Relaxed structures: amorphous Hf42Si30Al28 oxide

A learned potential made each cell by melting and quenching, and DFT then relaxed it at 0 K.

A cell of the glass, with its volume free (Al10Hf15O67Si11), relaxed in r2SCAN+rVV10:
103
Lattice="10.9972 0 0 0 10.9972 0 0 0 10.9972" pbc="T T T"
O 5.703 10.448 0.078
O 10.501 5.772 0.328
Hf 3.953 0.545 0.402
Si 7.322 4.732 0.418
O 9.799 2.372 0.865
O 7.835 6.162 1.043
Hf 0.934 4.525 1.064
O 2.919 9.875 1.076
O 7.56 0.56 1.155
Si 3.226 6.931 1.327
O 2.605 5.443 1.45
O 4.854 7.019 1.386
Si 6.488 10.357 1.494
O 7.025 3.653 1.595
O 10.321 10.421 1.733
Al 9.677 6.301 1.933
O 7.06 8.948 1.985
Hf 9.301 1.011 2.136
O 4.284 3.234 2.122
O 10.57 7.771 2.2
O 2.978 1.012 2.266
Hf 6.488 7.112 2.452
O 5.29 10.853 2.526
O 1.463 3.136 2.572
O 10.638 4.897 2.621
Si 5.792 3.613 2.659
O 2.807 7.709 2.773
Si 10.608 9.239 2.822
Si 2.964 2.531 2.853
Hf 2.92 9.917 3.072
O 5.767 5.118 3.293
O 8.404 6.424 3.394
O 1.071 9.716 3.469
Al 10.852 3.49 3.724
O 10.064 1.862 3.806
O 6.292 2.558 3.76
O 7.801 0.533 3.972
O 9.473 9.355 3.971
O 8.99 3.919 4.25
O 5.725 7.471 4.294
Hf 5.595 0.699 4.429
O 3.326 2.602 4.411
Al 2.527 7.158 4.492
Si 8.611 5.439 4.668
O 3.657 0.042 4.778
O 3.335 5.659 5.011
O 3.446 8.633 5.036
Hf 8.286 2.159 5.126
O 6.241 9.897 5.087
O 0.826 3.827 5.178
Hf 5.445 5.612 5.289
O 1.098 7.361 5.353
Hf 8.31 9.854 5.443
O 9.873 5.901 5.554
O 7.357 5.265 5.651
Al 5.212 8.57 5.652
Hf 2.811 3.8 5.927
O 6.306 1.701 6.085
Al 3.038 10.059 6.135
Al 10.684 7.341 6.265
O 8.774 0.534 6.388
O 4.867 4.069 6.385
O 9.572 2.795 6.644
O 9.675 8.702 6.553
O 5.536 7.096 6.789
Hf 10.773 4.467 6.912
O 4.44 9.565 7.091
O 1.676 10.339 7.088
Al 5.222 2.514 7.223
O 7.325 8.879 7.16
O 3.433 2.255 7.31
O 1.668 4.23 7.56
Al 9.728 1.34 7.746
O 10.713 6.389 7.79
Si 6.584 7.64 7.949
O 10.219 10.618 8.193
O 0.627 1.472 8.265
Si 0.834 10.795 8.382
O 5.745 0.23 8.567
O 7.791 6.792 8.601
Hf 9.026 9.051 8.582
O 6.068 2.886 8.716
Si 4.949 9.818 8.658
O 10.159 4.145 8.77
Hf 2.154 2.786 9.025
O 5.678 8.403 9.054
O 8.858 1.783 9.264
Hf 9.575 6.041 9.491
O 3.693 9.987 9.637
O 3.702 3.855 9.691
O 1.114 9.953 9.701
O 7.971 10.208 9.699
Hf 7.059 0.891 9.937
O 9.898 7.939 9.858
Si 5.206 3.44 10.002
O 2.7 1.338 10.223
Al 9.817 3.038 10.197
O 8.493 4.299 10.434
O 0.76 3.365 10.454
Al 2.402 9.164 10.517
O 5.922 4.776 10.612
O 5.39 2.063 10.924
O 2.575 7.526 10.978

A cell of the glass, with its volume free (Al10Hf15O65Si10), relaxed in r2SCAN+rVV10:
100
Lattice="10.5794 0 0 0 10.5794 0 0 0 10.5794" pbc="T T T"
O 10.515 1.977 0.097
Hf 5.079 3.154 0.145
Hf 2.177 5.691 0.141
O 1.981 10.578 0.231
O 8.324 6.329 0.392
O 1.784 7.772 0.351
Si 8.958 1.847 0.469
Hf 10.169 7.214 0.745
O 6.569 4.09 1.047
O 6.029 7.667 1.018
Si 5.81 9.266 0.952
Al 0.281 3.639 1.066
O 4.22 9.722 1.221
O 5.526 1.541 1.276
O 9.014 3.405 1.257
O 0.433 5.441 1.399
O 8.504 0.852 1.671
Hf 3.46 1.089 1.739
O 0.341 9.188 1.828
Al 7.384 6.975 1.925
O 8.734 8.122 1.931
Hf 2.415 8.823 2.023
O 3.671 3.242 2.113
O 3.149 5.817 2.056
Si 7.726 4.054 2.165
O 1.146 2.666 2.329
O 6.6 9.821 2.321
Hf 9.348 9.859 2.729
O 7.909 5.487 2.808
Hf 6.455 1.098 2.977
Si 3.083 4.461 2.985
O 2.404 10.52 3.148
O 4.138 8.077 3.235
O 7.521 2.873 3.303
O 4.559 1.126 3.526
O 1.608 7.793 3.573
O 6.885 7.604 3.689
O 10.205 1.01 3.838
Si 0.737 2.212 3.826
O 1.721 4.938 3.871
Si 5.455 8.226 4.193
O 4.001 4.693 4.365
O 10.316 3.41 4.458
Hf 3.086 6.691 4.462
O 9.302 8.877 4.484
O 9.942 6.511 4.727
O 7.526 0.624 4.786
O 2.069 2.044 4.793
Al 8.3 7.318 4.893
O 5.337 9.71 4.93
Hf 3.375 0.382 4.997
Hf 8.742 2.224 5.13
Al 0.366 4.998 5.118
O 4.977 7.09 5.309
Hf 0.527 8.275 5.286
O 2.813 8.867 5.633
O 4.509 1.938 5.922
O 1.682 6.677 5.941
Al 6.745 10.153 5.998
O 7.59 6.039 6.073
O 7.282 8.488 6.103
O 0.62 10.134 6.077
O 7.71 3.468 6.184
Hf 3.361 3.625 6.166
O 1.568 4.348 6.535
O 9.761 1.678 6.732
O 9.881 4.937 6.745
Si 8.271 4.784 6.919
O 4.543 4.96 7.07
Hf 6.096 7.13 7.077
O 3.529 0.039 7.186
Si 10.358 0.287 7.233
O 10.243 7.684 7.23
Si 3.209 9.021 7.26
O 6.251 0.38 7.465
Al 4.595 1.421 7.632
O 4.566 8.249 7.625
Hf 0.852 5.971 7.746
O 9.041 9.955 7.691
O 3.017 2.472 7.963
Si 9.276 8.461 8.306
O 2.049 8.674 8.3
O 7.939 4.834 8.478
O 7.902 7.643 8.532
O 0.722 0.375 8.573
Al 4.279 5.522 8.688
O 2.632 6.077 8.724
O 5.506 2.093 9.041
O 5.816 6.305 8.954
Al 6.715 0.733 9.164
Hf 1.755 1.912 9.52
Al 7.492 6.168 9.487
O 0.191 6.166 9.581
O 10.109 8.709 9.724
Al 1.258 9.396 9.693
O 8.05 1.653 9.774
O 4.037 4.773 10.25
O 6.334 9.954 10.174
O 1.446 3.822 10.265
O 3.396 1.992 10.542

A cell of the glass, with its volume free (Al10Hf15O67Si11), relaxed in r2SCAN+rVV10:
103
Lattice="10.8203 0 0 0 10.8203 0 0 0 10.8203" pbc="T T T"
O 9.442 3.707 0.337
O 7.44 1.992 0.425
O 4.411 3.094 0.356
O 1.861 9.922 0.497
O 6.32 4.812 0.656
Si 9.041 2.235 0.821
Al 3.656 10.327 0.77
O 7.888 7.093 0.907
O 4.347 8.629 0.94
O 5.423 0.257 1.022
Al 6.104 3.085 0.964
Al 3.041 7.443 0.988
O 3.872 5.882 1.092
O 1.305 2.571 1.179
Hf 2.533 4.03 1.215
O 10.379 8.674 1.235
Si 0.96 9.227 1.703
Al 7.06 5.932 1.839
O 1.916 7.973 2.186
O 3.42 0.261 2.404
O 9.244 1.833 2.366
O 6.297 2.679 2.716
O 7.945 4.755 2.803
O 1.919 5.33 2.792
O 0.857 10.46 2.769
O 3.865 3.675 2.863
Hf 5.475 0.596 3.069
O 5.724 6.34 3.086
Si 2.121 0.356 3.463
O 7.466 0.22 3.581
Si 7.241 3.648 3.711
Hf 3.807 5.609 3.688
O 10.32 7.082 3.75
Si 8.754 1.245 3.781
O 2.038 1.964 3.819
Al 0.858 6.072 4.026
O 7.835 8.187 4.139
Si 3.408 2.752 4.173
O 5.357 9.849 4.325
O 4.525 1.638 4.511
O 8.173 2.596 4.54
O 9.929 0.527 4.614
Si 9.248 7.579 4.805
O 2.519 10.367 4.769
O 6.527 4.481 4.929
O 0.241 4.811 5.017
Hf 6.513 6.665 5.011
O 2.248 6.779 4.989
Al 7.017 9.632 4.998
O 3.483 4.013 5.203
O 4.584 6.196 5.428
O 8.513 6.297 5.648
O 9.918 8.793 5.671
Si 9.621 10.392 5.925
Hf 4.02 10.181 6.044
O 8.029 10.513 6.108
O 6.487 8.333 6.224
O 1.23 2.789 6.35
Si 0.228 4.038 6.388
Si 2.778 7.175 6.521
O 3.904 8.327 6.714
O 5.496 0.314 6.829
O 9.581 3.491 6.845
Hf 7.851 4.406 6.772
Hf 4.615 4.493 6.94
O 6.346 3.106 7.074
O 6.296 5.828 7.119
O 10.39 0.142 7.213
O 2.553 10.704 7.431
O 3.099 5.833 7.474
O 1.618 7.818 7.56
Al 6.39 1.471 7.704
O 3.667 2.748 7.71
O 0.464 5.062 7.691
Hf 1.839 1.733 7.854
Hf 6.625 7.643 8.122
O 7.814 0.857 8.633
O 8.112 4.693 8.69
O 8.384 7.682 8.733
Hf 1.521 6.217 8.98
Hf 1.864 9.489 9.019
O 0.342 2.789 9.059
O 4.724 4.322 9.11
Hf 9.717 10.792 9.138
O 0.95 0.455 9.325
O 5.466 1.66 9.286
Hf 9.907 4.382 9.33
O 6.04 9.27 9.255
Si 4.185 2.724 9.428
O 10.696 9.03 9.352
O 5.252 6.914 9.587
O 2.719 2.039 9.786
O 3.718 10.07 9.769
O 10.523 6.241 9.961
O 2.648 7.663 10.03
Al 4.589 8.516 9.989
Hf 6.706 0.107 10.22
O 2.117 4.852 10.27
Al 0.929 1.841 10.485
Al 4.975 5.426 10.492
O 8.378 9.883 10.472
Hf 9.263 7.894 10.592
O 9.993 1.207 10.803

A cell of the glass, with its volume free (Al10Hf15O67Si11), relaxed in r2SCAN+rVV10:
103
Lattice="10.9722 0 0 0 10.9722 0 0 0 10.9722" pbc="T T T"
O 8.205 3.712 0.046
Si 6.604 3.421 0.112
Hf 1.774 5.546 0.06
O 1.189 7.501 0.134
O 9.122 6.397 0.191
O 9.609 9.1 0.252
O 3.069 2.1 0.542
O 9.079 0.692 0.589
Al 10.531 7.483 0.845
Hf 2.202 0.439 0.922
O 5.828 4.524 0.965
O 4.201 10.794 1.037
O 6.553 2.085 1.129
Hf 5.514 9.104 1.295
O 3.769 7.899 1.358
O 10.168 3.086 1.509
O 0.053 5.653 1.495
Hf 9.11 4.857 1.553
O 6.929 7.875 1.705
Al 7.893 1.128 1.784
O 2.514 5.554 1.963
Hf 9.93 10.151 2.066
O 0.498 0.559 2.174
O 6.69 10.845 2.218
Hf 4.992 1.182 2.287
O 10.829 8.49 2.272
Al 3.726 6.635 2.585
Al 5.809 4.352 2.719
O 3.019 0.745 2.992
Al 0.909 5.126 2.985
O 8.84 6.333 3.045
O 4.631 3.04 3.059
O 1.525 3.442 3.07
O 7.549 4.168 3.125
Al 7.903 7.752 3.117
O 8.992 1.134 3.179
O 5.223 5.937 3.211
Hf 10.699 2.255 3.338
O 4.932 9.245 3.257
O 8.506 9.415 3.36
O 10.158 4.248 3.688
O 0.891 6.451 4.091
O 5.31 0.585 4.233
Hf 2.834 2.438 4.207
O 1.953 9.104 4.173
Al 8.675 5.038 4.259
O 3.379 6.999 4.35
Hf 6.712 10.028 4.311
Hf 3.543 10.26 4.47
O 6.844 7.869 4.572
Si 1.841 7.567 4.693
O 0.919 1.873 4.933
Hf 5.299 6.751 5.167
O 3.624 3.471 5.607
O 5.797 4.887 5.645
O 2.924 0.741 5.702
O 4.741 9.091 5.749
O 8.505 5.723 5.806
O 7.646 10.544 5.955
O 1.653 7.639 6.292
O 10.259 8.884 6.441
Si 4.93 3.79 6.491
Al 1.401 1.153 6.559
O 10.219 1.228 6.632
O 10.035 3.913 6.696
Hf 9.271 10.478 6.994
O 5.733 2.474 7.1
Si 9.361 5.354 7.122
Si 0.284 7.818 7.156
O 4.726 7.048 7.25
Si 4.616 8.676 7.321
O 10.604 6.38 7.369
Si 10.428 2.607 7.526
O 1.103 2.535 7.755
O 4.315 4.483 7.785
O 1.218 10.863 7.765
O 5.958 9.221 8.04
O 3.302 9.305 7.99
O 8.534 5.256 8.467
O 3.679 1.854 8.643
Si 5.278 1.983 8.605
O 0.818 8.447 8.563
Si 1.85 9.702 8.632
O 9.542 2.456 8.839
O 9.026 10.524 8.931
O 5.811 0.548 9.15
O 8.5 8.01 9.085
Hf 4.62 5.748 9.193
Si 5.807 9.943 9.468
Hf 2.274 2.744 9.711
O 5.903 3.079 9.673
Al 8.082 6.417 9.665
O 6.356 6.243 9.835
O 3.097 6.858 9.806
Si 8.607 9.341 9.949
O 3.286 4.433 10.211
O 0.671 3.961 10.313
O 4.701 9.06 10.289
O 2.163 9.886 10.274
O 0.911 1.272 10.453
O 7.068 9.73 10.518
Hf 10.148 2.222 10.676
Al 2.897 8.282 10.796

A cell of the glass, with its volume free (Al10Hf15O67Si11), relaxed in r2SCAN+rVV10:
103
Lattice="11.0281 0 0 0 11.0281 0 0 0 11.0281" pbc="T T T"
O 0.373 4.637 0.035
Hf 9.893 3.342 0.241
O 5.617 4.114 0.184
O 0.109 1.791 0.321
O 3.141 3.094 0.643
O 8.249 4.492 0.572
O 4.001 0.375 0.661
O 0.821 10.262 0.823
Hf 0.984 6.542 0.94
O 9.498 9.075 0.904
O 7.036 8.894 1.047
Hf 4.992 9.529 1.141
Si 0.483 0.682 1.442
O 7.227 6.423 1.535
O 9.98 6.67 1.749
Al 8.464 7.755 1.677
Hf 8.096 10.494 1.711
Al 5.234 6.478 1.876
O 3.575 5.606 2.009
Hf 4.493 3.646 2.084
O 6.167 10.968 2.115
Al 3.245 0.7 2.169
O 9.206 2.879 2.185
O 1.744 7.825 2.229
O 10.147 0.448 2.391
O 1.63 1.199 2.408
O 6.407 2.792 2.429
Hf 7.599 4.435 2.614
O 4.769 7.99 2.579
O 3.663 10.147 2.731
O 0.946 5.267 2.765
O 5.743 5.129 2.919
O 4.258 1.79 3.118
Si 9.378 1.64 3.24
Al 6.164 1.248 3.306
Al 10.496 5.998 3.288
O 8.442 8.607 3.296
O 7.983 0.836 3.417
Al 2.555 5.403 3.451
Hf 2.916 8.527 3.573
O 9.138 5.092 3.85
O 3.341 3.916 3.906
O 10.74 7.229 4.513
O 9.968 2.225 4.586
O 2.5 6.699 4.694
O 1.782 9.775 4.656
O 7.274 3.86 4.821
O 5.657 1.051 5.012
Hf 9.179 8.312 5.097
Hf 3.844 2.417 5.197
O 10.244 9.827 5.432
Hf 9.329 3.834 5.538
O 0.091 4.845 5.775
O 5.159 8.97 5.829
Si 0.794 9.836 5.939
O 2.072 2.664 6.092
Hf 0.988 6.7 6.137
Al 5.147 10.798 6.151
O 3.605 0.649 6.345
O 4.598 3.781 6.535
O 7.54 7.759 6.507
Hf 6.556 4.242 6.619
O 5.39 6.23 6.695
O 8.297 5.337 6.808
Si 5.835 7.833 6.788
O 1.242 8.51 6.778
O 0.78 0.065 6.928
O 7.967 2.809 7.04
Al 1.048 3.807 6.978
O 9.951 7.282 6.982
O 10.416 3 7.188
O 2.112 5.313 7.219
Si 8.542 6.762 7.546
Al 3.869 5.412 7.644
O 6.04 10.866 7.621
Hf 2.134 1.189 7.656
Si 9.169 2.454 8.093
O 5.885 8.334 8.327
O 9.154 0.897 8.406
O 1.508 3.001 8.618
O 3.821 6.857 8.658
O 6.405 4.426 8.848
Si 6.364 9.821 8.788
O 3.009 0.395 9.13
O 3.894 4.232 9.102
O 8.127 6.636 9.098
O 7.947 9.716 9.07
O 9.163 3.278 9.461
O 5.315 2.001 9.554
Si 8.981 10.848 9.589
Si 5.277 3.561 9.712
O 10.415 10.121 9.704
Al 4.429 0.592 10.042
O 5.579 10.26 10.133
Si 3.78 7.082 10.238
Hf 2.161 3.969 10.272
Hf 7.042 5.648 10.51
O 0.427 7.865 10.643
O 2.543 5.998 10.664
O 8.471 0.452 11.015
O 5.235 6.604 10.997
O 3.619 8.499 10.958
Si 10.849 9.287 11.016
